Relaxed crystal structures

Ag2FeI4 (I-42m), relaxed in r2SCAN+rVV10:
{"group": "I-42m", "cell": {"a": 6.344, "c": 12.312}, "sites": [["Ag", "4d", 0, 0.5, 0.25], ["Fe", "2a", 0, 0, 0], ["I", "8i", 0.2495, 0.2495, 0.112]]}

Ag2FeO4 (Fd-3m), relaxed in r2SCAN+rVV10:
{"group": "Fd-3m", "origin": 2, "cell": {"a": 8.842}, "sites": [["Ag", "16d", 0.5, 0.5, 0.5], ["Fe", "8a", 0.125, 0.125, 0.125], ["O", "32e", 0.2339, 0.2339, 0.2339]]}

LiAg2O4 (P2/m), relaxed in r2SCAN+rVV10:
{"group": "P2/m", "cell": {"a": 6.686, "b": 3.034, "c": 5.092, "beta": 128.31}, "sites": [["Ag", "1a", 0, 0, 0], ["Ag", "1e", 0.5, 0.5, 0], ["Li", "1g", 0.5, 0, 0.5], ["O", "2n", 0.2533, 0.5, 0.1262], ["O", "2m", 0.6856, 0, 0.3259]]}

Ag2MgO4 (P2/m), relaxed in r2SCAN+rVV10:
{"group": "P2/m", "cell": {"a": 8.138, "b": 2.947, "c": 6.014, "beta": 136.9}, "sites": [["Ag", "1a", 0, 0, 0], ["Ag", "1e", 0.5, 0.5, 0], ["Mg", "1g", 0.5, 0, 0.5], ["O", "2n", 0.235, 0.5, 0.3196], ["O", "2m", 0.6261, 0, -0.0656]]}

Li4Ag2In (C2/m), relaxed in r2SCAN+rVV10:
{"group": "C2/m", "cell": {"a": 9.683, "b": 4.619, "c": 5.358, "beta": 97.17}, "sites": [["In", "2a", 0, 0, 0], ["Ag", "4i", 0.5771, 0, 0.2928], ["Li", "4i", 0.1391, 0, 0.5496], ["Li", "4i", 0.7013, 0, 0.853]]}

Li4Ag2In (P2/m), relaxed in r2SCAN+rVV10:
{"group": "P2/m", "cell": {"a": 7.442, "b": 3.142, "c": 9.981, "beta": 94.71}, "sites": [["Li", "1a", 0, 0, 0], ["Ag", "2m", 0.4315, 0, 0.1592], ["Ag", "2m", 0.2806, 0, 0.4389], ["In", "2m", 0.8455, 0, 0.2747], ["Li", "1f", 0, 0.5, 0.5], ["Li", "2n", 0.4429, 0.5, 0.635], ["Li", "2n", 0.8414, 0.5, 0.7712], ["Li", "2n", 0.3166, 0.5, 0.9433]]}

Li4Ag2In (C2/m), relaxed in r2SCAN+rVV10:
{"group": "C2/m", "cell": {"a": 9.327, "b": 3.892, "c": 6.504, "beta": 98.04}, "sites": [["In", "2a", 0, 0, 0], ["Ag", "4i", 0.1408, 0, 0.426], ["Li", "4i", 0.2847, 0, 0.8388], ["Li", "4i", 0.4238, 0, 0.2985]]}

Li4Ag2In (C2/m), relaxed in r2SCAN+rVV10:
{"group": "C2/m", "cell": {"a": 9.611, "b": 4.563, "c": 5.443, "beta": 95.84}, "sites": [["Li", "4i", 0.1386, 0, 0.5509], ["Li", "4i", 0.2981, 0, 0.1466], ["Ag", "4i", 0.4229, 0, 0.707], ["In", "2a", 0, 0, 0]]}

Li4Ag2Sn (C2/m), relaxed in r2SCAN+rVV10:
{"group": "C2/m", "cell": {"a": 9.465, "b": 4.573, "c": 5.503, "beta": 95.12}, "sites": [["Sn", "2a", 0, 0, 0], ["Ag", "4i", 0.5763, 0, 0.2937], ["Li", "4i", 0.1373, 0, 0.5543], ["Li", "4i", 0.7021, 0, 0.8528]]}

Li4Ag2In (C2/m), relaxed in PBEsol:
{"group": "C2/m", "cell": {"a": 9.406, "b": 4.461, "c": 5.563, "beta": 92.61}, "sites": [["In", "2a", 0, 0, 0], ["Ag", "4i", 0.5779, 0, 0.2913], ["Li", "4i", 0.1375, 0, 0.5521], ["Li", "4i", 0.7033, 0, 0.8517]]}

Li4Ag2In (Cmmm), relaxed in PBEsol:
{"group": "Cmmm", "cell": {"a": 5.522, "b": 9.331, "c": 5.043}, "sites": [["In", "2b", 0.5, 0, 0], ["Ag", "4e", 0.25, 0.25, 0], ["Li", "4k", 0, 0, 0.2406], ["Li", "4j", 0, 0.3266, 0.5]]}

Li4Ag2In (Fmm2), relaxed in PBEsol:
{"group": "Fmm2", "cell": {"a": 5.527, "b": 9.639, "c": 9.278}, "sites": [["Li", "4a", 0, 0, 0], ["Li", "4a", 0, 0, 0.2894], ["Li", "8c", 0, 0.2166, 0.4681], ["Ag", "8b", 0.25, 0.25, 0.2173], ["In", "4a", 0, 0, 0.6756]]}

Li4Ag2Ga (Cmmm), relaxed in r2SCAN+rVV10:
{"group": "Cmmm", "cell": {"a": 5.449, "b": 8.817, "c": 5.024}, "sites": [["Ga", "2b", 0.5, 0, 0], ["Ag", "4e", 0.25, 0.25, 0], ["Li", "4k", 0, 0, 0.2408], ["Li", "4j", 0, 0.3344, 0.5]]}

Li4Ag2Ga (C2), relaxed in r2SCAN+rVV10:
{"group": "C2", "cell": {"a": 5.227, "b": 9.5, "c": 5.33, "beta": 116.68}, "sites": [["Li", "2a", 0, 0, 0], ["Li", "2a", 0, 0.2864, 0], ["Li", "4c", 0.1937, 0.7767, 0.3846], ["Ag", "2a", 0, 0.5768, 0], ["Ag", "2b", 0, 0.0284, 0.5], ["Ga", "2b", 0, 0.5249, 0.5]]}

Li4Ag2Ga (Pmma), relaxed in r2SCAN+rVV10:
{"group": "Pmma", "cell": {"a": 5.298, "b": 4.953, "c": 9.235}, "sites": [["Ga", "2a", 0, 0, 0], ["Ag", "2c", 0, 0, 0.5], ["Ag", "2e", 0.25, 0, 0.2419], ["Li", "4k", 0.25, 0.2394, 0.7546], ["Li", "2f", 0.25, 0.5, 0.0816], ["Li", "2f", 0.25, 0.5, 0.4167]]}

Li4Ag2Al (Cmmm), relaxed in r2SCAN+rVV10:
{"group": "Cmmm", "cell": {"a": 5.475, "b": 8.815, "c": 5.081}, "sites": [["Al", "2b", 0.5, 0, 0], ["Ag", "4e", 0.25, 0.25, 0], ["Li", "4k", 0, 0, 0.2405], ["Li", "4j", 0, 0.3297, 0.5]]}
